Relaxed crystal structures

ThRhAs (F-43m), relaxed in r2SCAN:
{"group": "F-43m", "cell": {"a": 6.493}, "sites": [["Th", "4a", 0, 0, 0], ["Rh", "4c", 0.25, 0.25, 0.25], ["As", "4b", 0.5, 0.5, 0.5]]}
